Relaxed structures from a DFT study of the reaction H* + H* → H2(g) (recombinative desorption) at the two atoms of one dimer (Ge-H and Ge-H) on otherwise clean Si(001)-2×1, with its top three layers of Ge

They can include metastable forms and reference structures, such as a clean host or a free molecule. Learned potentials proposed many of the starting structures, and made any amorphous part.

A slab (Ge48H34Si64), relaxed in r2SCAN+rVV10 with the first 64 atoms held:
146
Lattice="15.3748 0 0 0 15.3748 0 0 0 22.5" pbc="T T F"
H 1.922 0.789 6
H 5.766 0.789 6
H 9.609 0.789 6
H 13.453 0.789 6
H 1.922 3.055 6
H 5.766 3.055 6
H 9.609 3.055 6
H 13.453 3.055 6
H 1.922 4.633 6
H 5.766 4.633 6
H 9.609 4.633 6
H 13.453 4.633 6
H 1.922 6.899 6
H 5.766 6.899 6
H 9.609 6.899 6
H 13.453 6.899 6
H 1.922 8.476 6
H 5.766 8.476 6
H 9.609 8.476 6
H 13.453 8.476 6
H 1.922 10.742 6
H 5.766 10.742 6
H 9.609 10.742 6
H 13.453 10.742 6
H 1.922 12.32 6
H 5.766 12.32 6
H 9.609 12.32 6
H 13.453 12.32 6
H 1.922 14.586 6
H 5.766 14.586 6
H 9.609 14.586 6
H 13.453 14.586 6
Si 1.922 1.922 6.968
Si 5.766 1.922 6.968
Si 9.609 1.922 6.968
Si 13.453 1.922 6.968
Si 1.922 5.766 6.968
Si 5.766 5.766 6.968
Si 9.609 5.766 6.968
Si 13.453 5.766 6.968
Si 1.922 9.609 6.968
Si 5.766 9.609 6.968
Si 9.609 9.609 6.968
Si 13.453 9.609 6.968
Si 1.922 13.453 6.968
Si 5.766 13.453 6.968
Si 9.609 13.453 6.968
Si 13.453 13.453 6.968
Si 0 1.922 8.327
Si 3.844 1.922 8.327
Si 7.687 1.922 8.327
Si 11.531 1.922 8.327
Si 0 5.766 8.327
Si 3.844 5.766 8.327
Si 7.687 5.766 8.327
Si 11.531 5.766 8.327
Si 0 9.609 8.327
Si 3.844 9.609 8.327
Si 7.687 9.609 8.327
Si 11.531 9.609 8.327
Si 0 13.453 8.327
Si 3.844 13.453 8.327
Si 7.687 13.453 8.327
Si 11.531 13.453 8.327
Si 3.864 0 9.683
Si 7.649 0 9.693
Si 11.547 0 9.683
Si 15.334 0 9.69
Si 3.881 3.843 9.688
Si 7.67 3.842 9.678
Si 11.57 3.842 9.69
Si 15.354 3.844 9.681
Si 3.86 7.687 9.682
Si 7.654 7.687 9.686
Si 11.552 7.687 9.681
Si 15.332 7.688 9.692
Si 3.881 11.532 9.688
Si 7.67 11.533 9.678
Si 11.57 11.532 9.69
Si 15.354 11.531 9.681
Si 1.914 0 10.965
Si 9.601 0 10.974
Si 1.928 3.845 10.964
Si 9.614 3.849 10.963
Si 1.912 7.687 10.967
Si 9.603 7.687 10.965
Si 1.928 11.533 10.965
Si 9.614 11.527 10.964
Si 5.748 -0.001 11.114
Si 13.432 0 11.109
Si 5.786 3.837 11.102
Si 13.472 3.848 11.111
Si 5.753 7.687 11.1
Si 13.433 7.687 11.117
Si 5.786 11.536 11.102
Si 13.472 11.526 11.111
Ge 1.923 1.923 12.336
Ge 9.613 1.929 12.342
Ge 1.922 5.764 12.341
Ge 9.647 5.763 12.328
Ge 1.923 9.612 12.338
Ge 9.647 9.612 12.328
Ge 9.612 13.447 12.344
Ge 1.922 13.454 12.34
Ge 13.454 1.922 12.544
Ge 5.751 5.763 12.531
Ge 5.751 9.61 12.531
Ge 13.454 13.452 12.544
Ge 5.768 1.923 12.551
Ge 13.439 5.762 12.556
Ge 13.44 9.612 12.557
Ge 5.769 13.45 12.551
Ge 11.447 5.663 13.949
Ge 7.759 5.789 13.896
Ge 0.058 9.468 13.948
Ge 7.759 9.586 13.896
Ge 11.447 9.711 13.95
Ge 0.061 1.783 13.95
Ge 7.752 1.776 13.96
Ge 3.781 2.06 13.951
Ge 11.475 2.059 13.956
Ge 3.783 5.625 13.957
Ge 0.055 5.902 13.951
Ge 3.781 9.748 13.954
Ge 3.784 13.314 13.954
Ge 11.476 13.315 13.959
Ge 0.06 13.589 13.954
Ge 7.753 13.597 13.961
Ge 2.86 -0.001 14.776
Ge 10.55 0 14.778
Ge 0.981 3.844 14.775
Ge 8.732 3.796 14.814
Ge 2.858 7.686 14.776
Ge 0.982 11.526 14.776
Ge 8.734 11.577 14.815
Ge 8.454 7.687 15.218
Ge 10.93 7.687 15.167
Ge 0.5 0 15.641
Ge 8.19 0 15.645
Ge 3.342 3.84 15.644
Ge 11.094 3.862 15.639
Ge 0.5 7.686 15.639
Ge 3.344 11.532 15.644
Ge 11.096 11.511 15.641
H 7.816 7.687 16.614
H 11.446 7.687 16.616

A slab (Ge48H34Si64), relaxed in r2SCAN+rVV10 with the first 64 atoms held:
146
Lattice="15.3748 0 0 0 15.3748 0 0 0 22.5" pbc="T T F"
H 1.922 0.789 6
H 5.766 0.789 6
H 9.609 0.789 6
H 13.453 0.789 6
H 1.922 3.055 6
H 5.766 3.055 6
H 9.609 3.055 6
H 13.453 3.055 6
H 1.922 4.633 6
H 5.766 4.633 6
H 9.609 4.633 6
H 13.453 4.633 6
H 1.922 6.899 6
H 5.766 6.899 6
H 9.609 6.899 6
H 13.453 6.899 6
H 1.922 8.476 6
H 5.766 8.476 6
H 9.609 8.476 6
H 13.453 8.476 6
H 1.922 10.742 6
H 5.766 10.742 6
H 9.609 10.742 6
H 13.453 10.742 6
H 1.922 12.32 6
H 5.766 12.32 6
H 9.609 12.32 6
H 13.453 12.32 6
H 1.922 14.586 6
H 5.766 14.586 6
H 9.609 14.586 6
H 13.453 14.586 6
Si 1.922 1.922 6.968
Si 5.766 1.922 6.968
Si 9.609 1.922 6.968
Si 13.453 1.922 6.968
Si 1.922 5.766 6.968
Si 5.766 5.766 6.968
Si 9.609 5.766 6.968
Si 13.453 5.766 6.968
Si 1.922 9.609 6.968
Si 5.766 9.609 6.968
Si 9.609 9.609 6.968
Si 13.453 9.609 6.968
Si 1.922 13.453 6.968
Si 5.766 13.453 6.968
Si 9.609 13.453 6.968
Si 13.453 13.453 6.968
Si 0 1.922 8.327
Si 3.844 1.922 8.327
Si 7.687 1.922 8.327
Si 11.531 1.922 8.327
Si 0 5.766 8.327
Si 3.844 5.766 8.327
Si 7.687 5.766 8.327
Si 11.531 5.766 8.327
Si 0 9.609 8.327
Si 3.844 9.609 8.327
Si 7.687 9.609 8.327
Si 11.531 9.609 8.327
Si 0 13.453 8.327
Si 3.844 13.453 8.327
Si 7.687 13.453 8.327
Si 11.531 13.453 8.327
Si 3.886 0 9.689
Si 7.674 0 9.683
Si 11.57 0 9.693
Si 15.357 0 9.683
Si 3.865 3.844 9.681
Si 7.648 3.842 9.69
Si 11.547 3.842 9.678
Si 15.337 3.843 9.689
Si 3.888 7.687 9.692
Si 7.667 7.687 9.681
Si 11.565 7.687 9.686
Si 15.36 7.688 9.682
Si 3.865 11.531 9.681
Si 7.648 11.532 9.69
Si 11.548 11.533 9.678
Si 15.337 11.532 9.689
Si 1.931 0 10.965
Si 9.62 -0.001 10.976
Si 1.916 3.844 10.965
Si 9.603 3.847 10.965
Si 1.933 7.688 10.966
Si 9.616 7.686 10.964
Si 1.916 11.532 10.965
Si 9.604 11.524 10.964
Si 5.788 0 11.108
Si 13.472 0.001 11.113
Si 5.746 3.849 11.111
Si 13.432 3.838 11.102
Si 5.787 7.687 11.116
Si 13.467 7.688 11.1
Si 5.746 11.527 11.111
Si 13.432 11.537 11.102
Ge 1.922 1.922 12.337
Ge 9.607 1.926 12.347
Ge 1.921 5.765 12.341
Ge 9.572 5.763 12.328
Ge 1.923 9.611 12.339
Ge 9.572 9.609 12.328
Ge 9.608 13.443 12.344
Ge 1.923 13.453 12.339
Ge 5.764 1.922 12.543
Ge 13.451 1.924 12.55
Ge 13.468 5.765 12.531
Ge 13.466 9.611 12.53
Ge 5.765 13.453 12.543
Ge 5.779 5.763 12.557
Ge 5.779 9.612 12.555
Ge 13.451 13.452 12.55
Ge 7.772 5.663 13.948
Ge 11.46 5.793 13.896
Ge 3.789 9.472 13.949
Ge 11.459 9.588 13.896
Ge 7.772 9.711 13.948
Ge 3.783 1.786 13.951
Ge 11.47 1.78 13.964
Ge 0.061 2.057 13.95
Ge 7.74 2.06 13.96
Ge 0.061 5.623 13.956
Ge 3.788 5.907 13.95
Ge 0.062 9.746 13.953
Ge 0.061 13.311 13.954
Ge 7.744 13.315 13.955
Ge 3.785 13.593 13.953
Ge 11.47 13.603 13.963
Ge 8.667 0.001 14.775
Ge 2.865 3.849 14.774
Ge 10.491 3.8 14.813
Ge 0.984 7.685 14.774
Ge 2.866 11.53 14.774
Ge 10.493 11.583 14.814
Ge 0.983 15.372 14.774
Ge 8.286 7.688 15.167
Ge 10.762 7.691 15.22
Ge 3.342 0.002 15.641
Ge 11.026 0.003 15.649
Ge 0.502 3.837 15.641
Ge 8.13 3.864 15.639
Ge 3.342 7.689 15.639
Ge 0.504 11.529 15.642
Ge 8.131 11.514 15.637
H 7.77 7.687 16.615
H 11.4 7.689 16.616

A slab (Ge48H34Si64), relaxed in r2SCAN+rVV10 with the first 64 atoms held:
146
Lattice="15.3748 0 0 0 15.3748 0 0 0 25" pbc="T T F"
H 1.922 0.789 6
H 5.766 0.789 6
H 9.609 0.789 6
H 13.453 0.789 6
H 1.922 3.055 6
H 5.766 3.055 6
H 9.609 3.055 6
H 13.453 3.055 6
H 1.922 4.633 6
H 5.766 4.633 6
H 9.609 4.633 6
H 13.453 4.633 6
H 1.922 6.899 6
H 5.766 6.899 6
H 9.609 6.899 6
H 13.453 6.899 6
H 1.922 8.476 6
H 5.766 8.476 6
H 9.609 8.476 6
H 13.453 8.476 6
H 1.922 10.742 6
H 5.766 10.742 6
H 9.609 10.742 6
H 13.453 10.742 6
H 1.922 12.32 6
H 5.766 12.32 6
H 9.609 12.32 6
H 13.453 12.32 6
H 1.922 14.586 6
H 5.766 14.586 6
H 9.609 14.586 6
H 13.453 14.586 6
Si 1.922 1.922 6.968
Si 5.766 1.922 6.968
Si 9.609 1.922 6.968
Si 13.453 1.922 6.968
Si 1.922 5.766 6.968
Si 5.766 5.766 6.968
Si 9.609 5.766 6.968
Si 13.453 5.766 6.968
Si 1.922 9.609 6.968
Si 5.766 9.609 6.968
Si 9.609 9.609 6.968
Si 13.453 9.609 6.968
Si 1.922 13.453 6.968
Si 5.766 13.453 6.968
Si 9.609 13.453 6.968
Si 13.453 13.453 6.968
Si 0 1.922 8.327
Si 3.844 1.922 8.327
Si 7.687 1.922 8.327
Si 11.531 1.922 8.327
Si 0 5.766 8.327
Si 3.844 5.766 8.327
Si 7.687 5.766 8.327
Si 11.531 5.766 8.327
Si 0 9.609 8.327
Si 3.844 9.609 8.327
Si 7.687 9.609 8.327
Si 11.531 9.609 8.327
Si 0 13.453 8.327
Si 3.844 13.453 8.327
Si 7.687 13.453 8.327
Si 11.531 13.453 8.327
Si 3.863 0 9.683
Si 7.648 0 9.692
Si 11.546 0 9.683
Si 15.334 0 9.69
Si 3.882 3.843 9.688
Si 7.671 3.842 9.678
Si 11.571 3.842 9.69
Si 15.355 3.844 9.681
Si 3.86 7.687 9.682
Si 7.653 7.687 9.686
Si 11.552 7.687 9.681
Si 15.331 7.687 9.692
Si 3.882 11.532 9.688
Si 7.671 11.533 9.678
Si 11.572 11.532 9.69
Si 15.355 11.531 9.681
Si 1.913 0.001 10.965
Si 9.598 0 10.974
Si 1.929 3.846 10.965
Si 9.615 3.849 10.963
Si 1.912 7.687 10.967
Si 9.602 7.688 10.963
Si 1.929 11.533 10.965
Si 9.616 11.527 10.964
Si 5.747 -0.001 11.114
Si 13.431 0 11.109
Si 5.787 3.837 11.102
Si 13.474 3.848 11.111
Si 5.752 7.687 11.101
Si 13.433 7.687 11.117
Si 5.787 11.536 11.102
Si 13.474 11.526 11.111
Ge 1.922 1.924 12.337
Ge 9.614 1.929 12.342
Ge 1.923 5.765 12.342
Ge 9.65 5.764 12.327
Ge 1.923 9.612 12.338
Ge 9.65 9.611 12.326
Ge 9.614 13.447 12.345
Ge 1.923 13.455 12.34
Ge 13.456 1.923 12.544
Ge 5.752 5.762 12.531
Ge 5.752 9.611 12.532
Ge 13.456 13.451 12.544
Ge 5.768 1.924 12.551
Ge 13.441 5.762 12.557
Ge 13.441 9.612 12.557
Ge 5.769 13.449 12.551
Ge 11.448 5.665 13.949
Ge 7.76 5.79 13.894
Ge 0.058 9.467 13.949
Ge 7.761 9.585 13.893
Ge 11.447 9.71 13.949
Ge 0.062 1.783 13.953
Ge 7.752 1.774 13.959
Ge 3.781 2.06 13.951
Ge 11.477 2.058 13.956
Ge 3.784 5.622 13.958
Ge 0.057 5.903 13.952
Ge 3.781 9.747 13.955
Ge 3.785 13.311 13.955
Ge 11.479 13.315 13.959
Ge 0.061 13.59 13.954
Ge 7.752 13.598 13.962
Ge 10.552 -0.001 14.777
Ge 0.979 3.844 14.778
Ge 8.732 3.795 14.807
Ge 2.864 7.684 14.776
Ge 0.98 11.526 14.774
Ge 8.732 11.577 14.812
Ge 2.863 15.372 14.774
Ge 8.455 7.687 15.219
Ge 10.931 7.687 15.169
Ge 0.504 -0.001 15.641
Ge 8.192 0 15.645
Ge 3.341 3.837 15.645
Ge 11.093 3.861 15.638
Ge 0.504 7.686 15.639
Ge 3.341 11.53 15.644
Ge 11.094 11.511 15.64
H 7.815 7.687 16.614
H 11.447 7.688 16.618
